Relaxed structures from a DFT study of the aqueous equilibrium [CeCl(H2O)7]²⁺ ⇌ [CeCl(OH)(H2O)6]⁺ + H⁺

They can include metastable forms and fragments. Learned potentials proposed many of the starting structures.

A dissolved species (1 Ce, 1 Cl, 12 H and 6 O atoms, charge +2, doublet), relaxed in B3LYP-D4 in a continuum of water:
20
pbc="F F F"
Ce 0.108 0.03 0.562
Cl 1.583 -0.284 2.882
O -1.254 2.207 0.496
O -2.003 -0.331 1.92
O 2.161 -1.15 -0.407
O -0.531 -0.16 -1.899
O -0.526 -2.417 0.297
O 1.676 1.917 -0.167
H -0.973 2.902 -0.121
H -2.214 2.127 0.378
H -2.804 0.177 1.711
H -2.302 -1.235 2.108
H 2.272 -1.088 -1.37
H 3.039 -0.973 -0.031
H -0.228 0.542 -2.497
H -0.332 -0.995 -2.353
H -1.459 -2.629 0.131
H -0.016 -2.952 -0.333
H 2.476 1.638 -0.642
H 1.327 2.675 -0.663

A dissolved species (1 Ce, 1 Cl, 12 H and 6 O atoms, charge +2, doublet), relaxed in B3LYP-D4 in a continuum of water:
20
pbc="F F F"
Ce 0.547 0.088 0.193
Cl 3.181 0.615 0.849
O 1.196 -0.195 -2.25
O 0.383 2.397 -0.896
O 0.212 -1.076 2.46
O -0.643 1.675 1.795
O -1.883 -0.251 -0.507
O 0.794 -2.411 -0.195
H 1.282 -1.083 -2.632
H 0.736 0.337 -2.919
H 0.642 2.476 -1.828
H -0.458 2.875 -0.818
H -0.679 -1.064 2.845
H 0.524 -1.99 2.553
H -1.194 1.291 2.496
H -1.17 2.397 1.416
H -2.463 0.524 -0.589
H -2.054 -0.789 -1.297
H 0.701 -2.789 -1.083
H 0.346 -3.028 0.406

A dissolved species (1 Ce, 1 Cl, 14 H and 7 O atoms, charge +2, doublet), relaxed in B3LYP-D4 in a continuum of water:
23
pbc="F F F"
Ce -0.223 0.254 0.25
Cl -1.566 1.19 2.531
O 1.484 1.658 1.587
O 2.014 0.314 -1.07
O -1.803 -1.663 0.984
O -2.48 0.676 -0.946
O -0.345 -1.49 -1.651
O -0.182 2.559 -0.843
O 1.227 -1.441 1.483
H 0.643 3.065 -0.774
H -2.1 -1.6 1.906
H 1.958 0.72 -1.95
H -1.071 -2.133 -1.597
H 2.416 1.39 1.538
H -3.047 -0.108 -1.018
H 1.073 -2.386 1.326
H 0.456 -2.017 -1.8
H 2.19 -1.322 1.457
H 2.448 -0.543 -1.212
H -2.426 1.038 -1.845
H 1.284 1.754 2.532
H -0.474 2.657 -1.764
H -1.475 -2.57 0.875

A dissolved species (1 Ce, 1 Cl, 12 H and 6 O atoms, charge +2, doublet), relaxed in B3LYP-D4 in a continuum of water:
20
pbc="F F F"
Ce -0.379 -0.012 -0.37
Cl -1.805 0.803 -2.578
O -1.952 -2.025 -0.434
O 1.574 0.817 -1.793
O 1.06 -2.069 -0.754
O 1.444 0.225 1.417
O -1.818 0.296 1.684
O -0.48 2.504 0.156
H -2.899 -1.849 -0.309
H 2.361 0.069 1.139
H 1.61 0.579 -2.734
H -1.709 1.095 2.225
H 2.025 -1.973 -0.727
H 0.041 2.785 0.926
H 0.86 -2.866 -0.237
H -0.221 3.105 -0.561
H -1.9 -0.441 2.312
H 2.467 0.648 -1.449
H 1.462 1.061 1.911
H -1.742 -2.752 0.176

A dissolved species (1 Ce, 1 Cl, 12 H and 6 O atoms, charge +2, doublet), relaxed in B3LYP-D4 in a continuum of water:
20
pbc="F F F"
Ce -0.314 0.162 -0.418
Cl -1.696 1.161 -2.603
O -1.931 -1.766 -0.791
O 1.56 0.36 -2.114
O 0.982 -1.996 0.043
O 1.637 0.92 1.064
O -1.394 -0.202 1.874
O -0.927 2.501 0.358
H -2.878 -1.574 -0.881
H 2.014 1.794 0.867
H 1.401 0.103 -3.037
H -0.993 0.262 2.626
H 1.935 -1.905 0.203
H -0.477 2.878 1.132
H 0.654 -2.569 0.755
H -1.007 3.225 -0.283
H -1.509 -1.121 2.166
H 2.42 -0.024 -1.879
H 2.397 0.317 1.109
H -1.874 -2.527 -0.191

A dissolved species (1 Ce, 1 Cl, 16 H and 8 O atoms, charge +2, doublet), relaxed in B3LYP-D4 in a continuum of water:
26
pbc="F F F"
Ce -0.014 -0.014 0.001
Cl -0.58 -2.702 -1.299
O -0.545 2.25 -1.166
O 1.044 0.215 2.368
O 0.799 -0.112 -2.47
O -1.104 -1.702 1.631
O -1.562 1.421 1.521
O 2.096 1.479 -0.088
O -2.407 -0.188 -0.997
O 2.041 -1.6 0.049
H 1.987 0.446 2.373
H 0.705 -1.034 -2.766
H -1.368 2.677 -0.878
H -2.612 0.489 -1.662
H -1.387 1.309 2.468
H 2.012 2.212 -0.719
H -1.395 -2.47 1.109
H 2.373 -1.791 0.941
H -2.513 1.257 1.413
H 0.972 -0.59 2.906
H -2.431 -1.039 -1.47
H 2.922 1.027 -0.324
H 1.733 -2.454 -0.304
H 1.731 0.117 -2.614
H -0.61 2.189 -2.132
H -1.888 -1.393 2.112

A dissolved species (1 Ce, 1 Cl, 14 H and 7 O atoms, charge +2, doublet), relaxed in B3LYP-D4 in a continuum of water:
23
pbc="F F F"
Ce 0.018 -0.164 -0.218
Cl -0.272 -1.189 -2.802
O 0.612 1.859 -1.749
O -1.588 1.749 0.438
O 2.481 -0.502 -0.901
O 1.464 1.446 1.207
O -0.635 -0.5 2.262
O -2.312 -1.225 -0.241
O 0.689 -2.558 0.45
H -2.402 1.826 -0.085
H -2.507 -1.893 -0.916
H -0.035 -3.203 0.494
H 2.661 -0.738 -1.825
H 1.081 1.701 2.062
H -0.69 -1.416 2.578
H 0.032 2.627 -1.62
H -2.656 -1.582 0.594
H 1.718 2.279 0.779
H 0.557 1.653 -2.696
H -1.46 -0.077 2.549
H 3.07 0.245 -0.706
H -1.2 2.638 0.443
H 1.375 -2.976 -0.096

A dissolved species (1 Ce, 1 Cl, 12 H and 6 O atoms, charge +2, doublet), relaxed in B3LYP-D4 in a continuum of water:
20
pbc="F F F"
Ce 0.363 -0.052 -0.477
Cl 1.745 0.012 -2.87
O 0.442 1 1.859
O -2.085 0.635 -0.175
O -0.987 -1.75 -1.828
O -0.344 -1.958 1.096
O 2.639 -0.65 0.44
O 0.232 2.409 -1.083
H -0.404 1.245 2.266
H 1.02 1.772 1.978
H -2.258 1.424 0.364
H -2.699 -0.042 0.151
H -1.799 -2.096 -1.423
H -1.227 -1.532 -2.744
H -1.236 -2.324 0.982
H -0.263 -1.764 2.044
H 3.184 -1.316 -0.009
H 2.694 -0.862 1.386
H 0.957 2.813 -1.587
H 0.025 3.036 -0.371

A dissolved species (1 Ce, 1 Cl, 16 H and 8 O atoms, charge +2, doublet), relaxed in B3LYP-D4 in a continuum of water:
26
pbc="F F F"
Ce -0.018 -0.053 -0.011
Cl -0.535 -2.667 -1.403
O -0.519 2.316 -0.994
O 1.049 0.167 2.358
O 0.661 0.048 -2.51
O -1.054 -1.815 1.59
O -1.583 1.282 1.566
O 2.116 1.422 -0.089
O -2.389 -0.151 -1.037
O 2.055 -1.617 -0.002
H 1.978 0.449 2.346
H 1.559 0.367 -2.696
H -1.318 2.736 -0.639
H -2.621 0.583 -1.627
H -1.377 1.162 2.507
H 2.023 2.193 -0.671
H -1.376 -2.569 1.067
H 2.428 -1.792 0.877
H -2.531 1.094 1.481
H 1.03 -0.642 2.893
H -2.447 -0.956 -1.58
H 2.923 0.971 -0.383
H 1.756 -2.48 -0.339
H 0.622 -0.855 -2.872
H -0.626 2.33 -1.959
H -1.808 -1.522 2.126

A dissolved species (1 Ce, 1 Cl, 12 H and 6 O atoms, charge +2, doublet), relaxed in B3LYP-D4 in a continuum of water:
20
pbc="F F F"
Ce 0.11 0.028 0.556
Cl 1.585 -0.29 2.874
O -1.255 2.201 0.5
O -1.996 -0.34 1.921
O 2.17 -1.137 -0.422
O -0.537 -0.163 -1.903
O -0.51 -2.424 0.297
O 1.664 1.932 -0.167
H -1.013 2.878 -0.152
H -2.222 2.126 0.451
H -2.802 0.154 1.701
H -2.285 -1.245 2.119
H 2.28 -1.062 -1.384
H 3.046 -0.957 -0.045
H -0.262 0.553 -2.498
H -0.309 -0.987 -2.364
H -1.443 -2.65 0.154
H -0.006 -2.961 -0.335
H 2.476 1.666 -0.627
H 1.307 2.679 -0.674

A dissolved species (1 Ce, 1 Cl, 12 H and 6 O atoms, charge +2, doublet), relaxed in B3LYP-D4 in a continuum of water:
20
pbc="F F F"
Ce 0.101 0.025 0.559
Cl 1.582 -0.286 2.874
O -1.254 2.203 0.479
O -2.008 -0.327 1.919
O 2.153 -1.159 -0.407
O -0.536 -0.171 -1.901
O -0.533 -2.424 0.3
O 1.674 1.917 -0.157
H -0.933 2.925 -0.085
H -2.203 2.127 0.289
H -2.771 0.263 1.809
H -2.375 -1.217 2.043
H 2.281 -1.075 -1.366
H 3.028 -1.009 -0.014
H -0.278 0.551 -2.497
H -0.299 -0.99 -2.365
H -1.464 -2.645 0.136
H -0.02 -2.958 -0.327
H 2.518 1.636 -0.547
H 1.337 2.614 -0.742

A dissolved species with 12 outer waters (1 Ce, 1 Cl, 40 H and 20 O atoms, charge +2, doublet), relaxed in B3LYP-D4 in a continuum of water:
62
pbc="F F F"
Ce 1.234 -1.977 -0.292
Cl 2.321 -4.34 -1.251
O -1.222 0.258 -2.457
O 2.029 -1.738 2.103
O 1.382 -0.743 -2.509
O -0.241 -3.515 1.101
O -0.516 -0.341 0.663
O 1.161 1.74 -0.066
O -0.828 -2.493 -1.764
O 3.531 -0.84 -0.315
H 2.331 -0.813 2.253
H 2.079 -0.063 -2.593
H -1.007 0.858 -1.724
H -1.157 -1.631 -2.095
H -0.651 -0.239 1.637
H 0.491 1.051 0.163
H -1.19 -3.398 0.838
H 3.662 -0.272 -1.102
H -1.427 -0.346 0.291
H 1.336 -1.933 2.77
H -1.572 -2.893 -1.287
H 1.69 1.337 -0.772
H 3.563 -0.223 0.451
H 0.517 -0.289 -2.637
H -1.213 0.838 -3.264
H -0.215 -3.252 2.043
O 2.963 0.824 1.844
H 2.33 1.34 1.293
H 3.463 1.464 2.373
O -0.184 -2.347 3.702
H 0.066 -2.592 4.606
H -0.435 -1.391 3.726
O -0.845 1.835 -4.6
H 0.048 2.188 -4.359
H -1.405 2.615 -4.729
O 3.575 1.017 -2.531
H 4.272 0.828 -3.18
H 3.918 1.754 -1.998
O 1.632 2.767 -3.833
H 1.46 3.409 -3.126
H 2.25 2.122 -3.433
O -2.244 2.743 0.663
H -1.728 3.036 -0.127
H -2.444 1.81 0.489
O -1.022 0.186 3.314
H -1.983 0.239 3.435
H -0.718 1.127 3.198
O -2.925 -3.15 3.296
H -2 -2.894 3.501
H -3.474 -2.514 3.779
O -0.329 2.713 2.65
H 0.515 2.647 2.177
H -1.009 2.773 1.931
O -3.075 -0.432 -0.412
H -2.817 -0.19 -1.323
H -3.865 0.091 -0.207
O -0.532 3.507 -1.36
H -0.735 3.141 -2.235
H 0.149 2.903 -0.981
O -2.888 -3.084 0.532
H -3.043 -3.066 1.507
H -3.03 -2.162 0.23

A dissolved species with 12 outer waters (1 Ce, 1 Cl, 38 H and 19 O atoms, charge +2, doublet), relaxed in B3LYP-D4 in a continuum of water:
59
pbc="F F F"
Ce -0.844 0.875 1.209
Cl -1.291 0.471 3.925
O 0.799 2.609 2.016
O 0.741 0.812 -0.787
O -1.722 -1.429 0.552
O -3.357 1.104 1.031
O -2.351 -0.957 -2.052
O -1.463 2.949 -0.081
O 1.184 -0.731 1.797
H -0.653 3.467 -0.281
H -1.071 -2.163 0.68
H 0.573 1.209 -1.677
H -3.12 -1.422 -2.416
H 1.006 3.225 1.276
H -4.007 0.636 1.625
H 1.608 -0.908 0.941
H -1.611 -1.204 -2.632
H 1.849 -0.177 2.269
H 1.704 0.941 -0.598
H -3.666 2.019 0.957
H 1.655 2.197 2.284
H -1.82 2.625 -0.953
H -1.954 -1.385 -0.409
O 0.535 -0.952 -4.229
H -0.259 -1.344 -4.624
H 0.641 -1.395 -3.354
O -5.041 -0.235 2.634
H -4.672 -1.142 2.477
H -5.943 -0.261 2.28
O -3.727 -2.554 2.116
H -4.198 -3.214 1.586
H -3.043 -2.178 1.513
O 3.406 0.883 -0.181
H 3.57 -0.084 -0.369
H 4.031 1.378 -0.733
O 0.965 -1.808 -1.636
H 0.354 -2.411 -1.186
H 0.776 -0.915 -1.258
O 0.058 -3.306 1.379
H 0.599 -2.59 1.765
H 0.655 -3.76 0.765
O 3.582 -1.759 -0.618
H 3.596 -2.186 0.27
H 2.678 -1.914 -0.972
O 3.045 1.139 2.488
H 3.811 1.213 3.077
H 3.39 1.103 1.561
O 0.257 1.605 -3.343
H 0.367 0.719 -3.777
H 0.831 2.221 -3.822
O 3.647 -2.796 1.968
H 2.857 -2.405 2.376
H 3.513 -3.754 2.044
O -2.325 1.875 -2.407
H -2.464 0.92 -2.231
H -1.457 1.888 -2.869
O 1.013 4.2 -0.245
H 1.632 3.896 -0.927
H 1.132 5.162 -0.199

A dissolved species with 12 outer waters (1 Ce, 1 Cl, 38 H and 19 O atoms, charge +2, doublet), relaxed in B3LYP-D4 in a continuum of water:
59
pbc="F F F"
Ce -0.735 -0.215 -0.635
Cl -2.319 1.341 1.377
O 0.985 1.502 0.375
O 1.146 -0.083 -2.279
O -1.932 -2.152 0.725
O -3 -0.348 -1.793
O -0.858 -2.263 -2.15
O -1.241 1.897 -1.971
O 1.035 -1.475 0.784
H -0.654 2.664 -1.776
H -2.062 -1.928 1.676
H 1.559 0.785 -2.541
H -1.683 -2.767 -2.026
H 1.879 1.136 0.286
H -3.474 -1.2 -1.666
H 0.776 -2.425 0.829
H -0.114 -2.911 -2.096
H 0.993 -1.154 1.728
H 1.892 -0.665 -2.004
H -3.623 0.394 -1.657
H 0.873 1.722 1.34
H -2.164 2.209 -1.857
H -1.302 -2.908 0.72
O 2.932 -1.828 -1.133
H 3.882 -1.714 -0.977
H 2.476 -1.646 -0.278
O 0.718 3.667 -1.254
H 0.885 3.033 -0.516
H 0.665 4.55 -0.861
O -2.067 -1.159 3.28
H -2.714 -1.377 3.969
H -2.329 -0.279 2.932
O 2.355 2.226 -2.979
H 1.875 2.893 -2.443
H 3.214 2.095 -2.517
O 4.728 1.613 -1.652
H 4.64 1.708 -0.691
H 5.493 2.166 -1.88
O 1.3 -3.915 -1.826
H 2.044 -3.283 -1.676
H 1.609 -4.565 -2.474
O -3.929 2.207 -1.248
H -3.755 2.201 -0.287
H -4.664 2.823 -1.388
O 0.721 -0.677 3.344
H 0.698 0.305 3.312
H -0.221 -0.927 3.46
O 1.247 4.359 4.102
H 0.998 5.163 3.618
H 0.899 4.497 4.997
O 0.075 -4.051 0.604
H 0.324 -4.767 1.207
H 0.525 -4.229 -0.255
O 0.394 2.049 2.92
H 0.654 2.9 3.351
H -0.563 2.103 2.731
O -3.56 -2.96 -1.295
H -3.187 -2.816 -0.395
H -4.341 -3.523 -1.189

A dissolved species (1 Ce, 1 Cl, 9 H and 5 O atoms, charge +1, doublet), relaxed in B3LYP-D4 in a continuum of water:
16
pbc="F F F"
Ce 0.269 -0.121 0.654
Cl 2.644 -1.104 1.738
O 0.954 2.217 -0.145
O -1.2 -2.151 1.194
O -1.553 0.253 -1.153
O 1.605 -0.556 -1.554
O -0.424 0.948 2.413
H 0.424 2.982 0.129
H 1.146 2.353 -1.087
H -1.352 -2.811 0.497
H -2.076 -1.97 1.573
H -1.324 0.839 -1.892
H -1.953 -0.532 -1.561
H 1.089 -0.715 -2.361
H 2.335 -1.195 -1.584
H -0.583 1.563 3.139

A dissolved species (1 Ce, 1 Cl, 7 H and 4 O atoms, charge +1, doublet), relaxed in B3LYP-D4 in a continuum of water:
13
pbc="F F F"
Ce -0.519 0.274 0.487
Cl -1.288 1.197 2.978
O -2.414 -0.36 -0.318
O -0.29 2.103 -1.277
O 0.178 -2.106 1.06
O 2.053 0.381 0.068
H -3.152 -0.679 -0.851
H 0.606 2.405 -1.496
H -0.747 1.999 -2.127
H -0.453 -2.821 0.878
H 1.035 -2.423 0.731
H 2.614 -0.118 0.684
H 2.376 0.149 -0.817

A dissolved species (1 Ce, 1 Cl, 9 H and 5 O atoms, charge +1, doublet), relaxed in B3LYP-D4 in a continuum of water:
16
pbc="F F F"
Ce -0.594 0.388 0.318
Cl -1.166 2.174 2.403
O 1.935 0.094 0.941
O -2.577 0.177 -0.535
O -0.682 -1.748 1.75
O 0.343 -1.117 -1.561
O 0.235 2.294 -1.191
H 2.343 0.803 1.464
H -3.439 0.068 -0.953
H 0.671 2.03 -2.018
H 1.095 -1.697 -1.357
H -1.392 -2.381 1.557
H 2.556 -0.072 0.213
H -0.296 -1.677 -2.03
H 0.133 -2.276 1.779
H 0.834 2.939 -0.781

A dissolved species (1 Ce, 1 Cl, 13 H and 7 O atoms, charge +1, doublet), relaxed in B3LYP-D4 in a continuum of water:
22
pbc="F F F"
Ce -0.189 0.012 -0.02
Cl 2.21 0.362 -1.766
O -0.551 1.971 -1.742
O -0.662 -0.457 2.522
O 0.195 -2.541 0.268
O -2.417 -0.011 0.008
O 0.245 2.281 1.165
O 2.138 -0.239 1.358
O -0.552 -1.201 -2.324
H -1.288 1.837 -2.358
H 0.252 1.948 -2.293
H -0.025 -0.066 3.141
H -1.53 -0.135 2.816
H -0.423 -3.122 -0.205
H 0.19 -2.856 1.186
H -3.012 0.04 -0.753
H 0.407 3.026 0.564
H 0.993 2.283 1.784
H 2.304 -1.119 1.73
H 2.755 -0.161 0.607
H 0.249 -1 -2.839
H -1.288 -0.852 -2.851

A dissolved species (1 Ce, 1 Cl, 11 H and 6 O atoms, charge +1, doublet), relaxed in B3LYP-D4 in a continuum of water:
19
pbc="F F F"
Ce -0.541 -0.378 0.026
Cl -3.052 -0.337 -1.321
O 1.927 -1.182 -0.27
O 0.519 1.704 -1.172
O -0.985 -1.919 1.497
O -0.351 -1.933 -2.045
O 0.88 0.758 1.911
O -1.941 1.505 1.14
H -1.465 2.275 1.492
H 0.187 2.575 -0.902
H -1.085 -1.791 -2.665
H 2.29 -1.238 -1.168
H -1.137 -2.567 2.194
H 1.599 1.334 1.608
H 1.486 1.777 -1.13
H 0.457 -1.902 -2.583
H -2.667 1.864 0.604
H 2.586 -0.688 0.244
H 1.293 0.143 2.538

A dissolved species (1 Ce, 1 Cl, 9 H and 5 O atoms, charge +1, doublet), relaxed in B3LYP-D4 in a continuum of water:
16
pbc="F F F"
Ce 0.392 0.286 0.714
Cl 0.429 2.33 2.635
O -0.466 -1.578 -0.858
O 1.697 -1.184 1.628
O 2.181 0.725 -1.064
O -1.897 -0.346 1.687
O -0.927 1.62 -1.126
H 0.133 -2.328 -1.004
H -0.76 -1.307 -1.743
H 2.291 -1.87 1.953
H 1.898 1.027 -1.942
H 2.837 0.027 -1.228
H -2.485 -0.836 1.09
H -2.452 0.341 2.09
H -1.062 1.16 -1.97
H -1.808 1.931 -0.864

A dissolved species (1 Ce, 1 Cl, 13 H and 7 O atoms, charge +1, doublet), relaxed in B3LYP-D4 in a continuum of water:
22
pbc="F F F"
Ce -0.086 -0.002 -0.057
Cl 2.304 0.348 -1.814
O -0.468 1.881 -1.852
O -0.564 -0.319 2.51
O 0.141 -2.553 0.419
O -2.315 0.004 -0.013
O 0.366 2.318 1.018
O 2.226 -0.204 1.332
O -0.445 -1.315 -2.299
H 0.345 1.846 -2.388
H -1.192 1.708 -2.474
H 0.063 0.122 3.105
H -1.44 -0.001 2.783
H -0.379 -3.132 -0.16
H -0.093 -2.816 1.323
H -2.911 0.11 -0.767
H 0.346 2.341 1.988
H -0.212 3.042 0.73
H 2.387 -1.085 1.706
H 2.859 -0.123 0.596
H 0.305 -1.104 -2.882
H -1.237 -1.068 -2.803

A dissolved species with 12 outer waters (1 Ce, 1 Cl, 37 H and 19 O atoms, charge +1, doublet), relaxed in B3LYP-D4 in a continuum of water:
58
pbc="F F F"
Ce 0.606 -0.145 -0.751
Cl 3.052 -0.364 -2.421
O 0.413 2.002 -2.135
O -0.064 -1.14 1.646
O 0.428 -2.763 -0.906
O -1.632 0.473 -0.348
O 1.301 1.889 0.714
O 2.758 -0.974 0.652
O -0.314 -0.837 -3.095
H 0.405 1.905 -3.114
H 1.048 2.724 -1.909
H 0.003 -0.497 2.397
H -1.022 -1.358 1.58
H -0.518 -3.056 -0.906
H 0.835 -3.171 -0.112
H -2.099 0.868 -1.098
H 0.44 2.177 1.106
H 1.865 1.622 1.481
H 2.593 -1.893 0.965
H 3.448 -1.032 -0.031
H 0.21 -1.613 -3.399
H -1.262 -1.14 -3.092
O -2.705 -1.479 0.952
H -3.503 -1.243 1.446
H -2.429 -0.663 0.41
O 2.705 0.833 2.814
H 1.84 0.677 3.25
H 2.828 0.08 2.199
O 2.16 3.82 -1.058
H 1.703 4.665 -0.85
H 1.973 3.232 -0.292
O 1.574 -3.26 1.562
H 1.67 -3.905 2.277
H 0.906 -2.59 1.85
O -2.241 -3.349 -0.898
H -2.539 -2.772 -0.145
H -2.59 -4.236 -0.725
O 0.216 1.258 -4.782
H -0.055 0.43 -4.317
H -0.585 1.578 -5.224
O -1.249 2.184 1.64
H -1.504 1.577 0.876
H -1.798 2.977 1.565
O -2.835 -1.795 -3.072
H -2.735 -2.41 -2.305
H -3.501 -1.149 -2.792
O -1.467 -0.169 5.777
H -1.513 -1.138 5.794
H -2.395 0.115 5.738
O 0.026 0.715 3.623
H -0.531 0.428 4.383
H -0.515 1.341 3.092
O 1.487 -2.952 -3.46
H 2.18 -2.274 -3.32
H 1.173 -3.125 -2.544
O 0.865 6.24 -0.502
H -0.097 6.168 -0.607
H 0.986 6.51 0.422

A dissolved species with 12 outer waters (1 Ce, 1 Cl, 37 H and 19 O atoms, charge +1, doublet), relaxed in B3LYP-D4 in a continuum of water:
58
pbc="F F F"
Ce 0.1 -0.197 -0.63
Cl 2.668 0.02 -2.307
O -0.114 1.577 -2.515
O -0.474 -0.492 1.904
O 0.35 -2.725 -0.189
O -2.206 -0.347 -0.668
O 0.081 2.161 0.326
O 2.363 -0.087 0.854
O -0.373 -1.498 -2.881
H -1.021 1.816 -2.829
H 0.396 1.345 -3.305
H -0.333 0.34 2.417
H -1.435 -0.719 1.98
H -0.291 -3.309 -0.661
H 0.375 -2.977 0.767
H -2.598 -0.661 -1.498
H 0.928 2.557 0.011
H 0.102 2.184 1.314
H 2.698 -0.952 1.205
H 2.985 0.131 0.137
H 0.343 -1.442 -3.531
H -1.181 -1.107 -3.314
O -2.714 -0.536 -3.756
H -3.033 -0.752 -4.644
H -2.786 0.444 -3.67
O 0.137 1.904 3.028
H -0.293 2.496 3.687
H 1.109 1.906 3.199
O -1.103 3.563 4.85
H -1.92 3.18 5.208
H -1.385 4.399 4.447
O -3.282 2.078 -0.524
H -2.643 2.644 -0.064
H -2.866 1.163 -0.511
O -3.079 -1.245 1.634
H -3.754 -0.636 1.967
H -2.872 -0.932 0.7
O 3.339 -2.519 1.604
H 3.39 -2.802 0.656
H 4.239 -2.565 1.958
O 2.962 -3.019 -1.062
H 3.086 -2.152 -1.495
H 2.004 -3.014 -0.829
O -1.308 -3.942 -1.971
H -0.915 -4.714 -2.405
H -0.988 -3.164 -2.484
O 2.853 1.591 3.011
H 3.333 2.374 2.701
H 2.739 1.026 2.21
O -2.7 2.138 -3.157
H -3.016 2.255 -2.221
H -2.985 2.92 -3.653
O 0.711 -2.922 2.514
H 0.354 -2.005 2.479
H 1.675 -2.82 2.371
O 2.48 2.935 -0.825
H 2.644 2.115 -1.336
H 3.224 2.988 -0.205

A dissolved species with 12 outer waters (1 Ce, 1 Cl, 39 H and 20 O atoms, charge +1, doublet), relaxed in B3LYP-D4 in a continuum of water:
61
pbc="F F F"
Ce 0.82 0.363 0.236
Cl 0.847 2.55 2.256
O 3.18 -0.34 -0.396
O 1.716 2.247 -1.184
O 1.955 -0.585 2.359
O -0.103 -0.115 -1.877
O 0.731 -2.325 -0.144
O -2.527 -0.564 -0.792
O -1.47 1.829 0.078
O -1.149 -0.877 1.541
H 3.399 -0.403 -1.337
H 3.674 -1.071 0.06
H 1.188 2.373 -2.009
H 1.831 3.15 -0.789
H 1.436 -0.522 3.198
H 2.132 -1.543 2.254
H -0.155 0.644 -2.482
H 0.74 -2.521 -1.114
H -0.157 -2.581 0.151
H -1.681 -0.488 -1.317
H -3.095 -1.218 -1.263
H -2.125 1.142 -0.174
H -1.725 2.127 0.966
H -1.47 -0.236 2.216
H -1.819 -0.887 0.813
O -0.179 6.022 -1.049
H -0.671 6.585 -0.434
H -0.799 5.289 -1.283
O 0.409 -0.71 4.654
H -0.334 -0.109 4.437
H 0.101 -1.587 4.339
O -1.698 3.847 -1.763
H -2.631 3.966 -1.997
H -1.681 3.149 -1.061
O 4.517 -2.265 0.981
H 3.817 -2.784 1.429
H 4.999 -2.905 0.436
O -1.92 -3.642 -3.55
H -1.811 -4.581 -3.337
H -1.053 -3.222 -3.311
O 0.409 -2.417 -2.838
H 1.152 -2.405 -3.459
H 0.22 -1.44 -2.582
O 2.126 -3.417 1.921
H 1.356 -3.464 2.528
H 1.704 -3.185 1.061
O 0.037 2.451 -3.344
H -0.648 3.032 -2.933
H 0.312 2.894 -4.161
O 1.912 4.644 0.091
H 1.557 4.221 0.898
H 1.162 5.181 -0.268
O -1.548 0.985 3.541
H -0.918 1.67 3.225
H -2.325 1.462 3.871
O -3.975 -2.456 -2.179
H -4.362 -3.117 -1.585
H -3.25 -2.932 -2.658
O -0.356 -2.974 3.193
H -0.731 -2.346 2.53
H -1.071 -3.59 3.409

A dissolved species with 12 outer waters (1 Ce, 1 Cl, 39 H and 20 O atoms, charge +1, doublet), relaxed in B3LYP-D4 in a continuum of water:
61
pbc="F F F"
Ce -0.256 0.911 0.14
Cl 0.394 3.046 2.364
O 1.61 0.703 -1.693
O -0.185 3.115 -1.181
O 1.94 0.235 1.329
O -1.753 0.227 -1.514
O 0.128 -1.581 -0.281
O -3.339 -1.163 0.272
O -2.496 2.156 0.748
O -1.398 -0.483 2.042
H 1.205 0.671 -2.574
H 2.15 -0.126 -1.626
H 0.763 3.379 -1.302
H -0.629 3.852 -0.711
H 1.974 0.382 2.303
H 2.269 -0.683 1.201
H -2.256 0.922 -1.962
H -0.449 -1.996 -0.95
H 0.117 -2.152 0.515
H -2.854 -0.646 -0.425
H -3.249 -2.095 -0.019
H -2.674 2.027 1.701
H -2.38 3.125 0.648
H -1.747 0.147 2.711
H -2.186 -0.811 1.53
O 1.165 -2.408 -3.554
H 1.808 -2.17 -2.847
H 1.401 -1.844 -4.306
O -1.427 -2.164 -2.58
H -1.576 -1.207 -2.312
H -0.538 -2.213 -3.002
O 2.968 -1.649 -1.537
H 3.911 -1.664 -1.76
H 2.9 -2.01 -0.623
O 3.143 4.511 -3.94
H 3.918 4.129 -4.381
H 2.425 4.414 -4.587
O 2.507 3.355 -1.485
H 2.752 3.712 -2.369
H 2.434 2.384 -1.603
O -2.204 1.687 3.536
H -1.386 2.226 3.463
H -2.564 1.851 4.42
O 0.173 -2.831 2.205
H -0.389 -2.049 2.395
H -0.449 -3.572 1.993
O -2.738 -3.719 -0.795
H -3.411 -4.253 -1.243
H -2.227 -3.264 -1.513
O 2.701 -2.444 1.119
H 1.868 -2.723 1.566
H 3.429 -2.733 1.689
O -1.463 -4.843 1.369
H -1.93 -4.472 0.58
H -2.169 -5.112 1.976
O 1.926 0.86 4.03
H 1.405 1.649 3.769
H 1.301 0.306 4.523
O -1.554 4.776 0.572
H -1.862 5.693 0.641
H -0.947 4.627 1.325
